Relaxed crystal structures

La2Mo2O7 (Pnnm), relaxed in r2SCAN+U:
{"group": "Pnnm", "cell": {"a": 6.041, "b": 12.414, "c": 3.929}, "sites": [["La", "4g", 0.3973, 0.3445, 0], ["Mo", "4g", 0.311, 0.0534, 0], ["O", "2a", 0, 0, 0], ["O", "4g", 0.1459, 0.201, 0], ["O", "4g", 0.2295, 0.5438, 0], ["O", "4g", 0.3882, 0.884, 0]]}
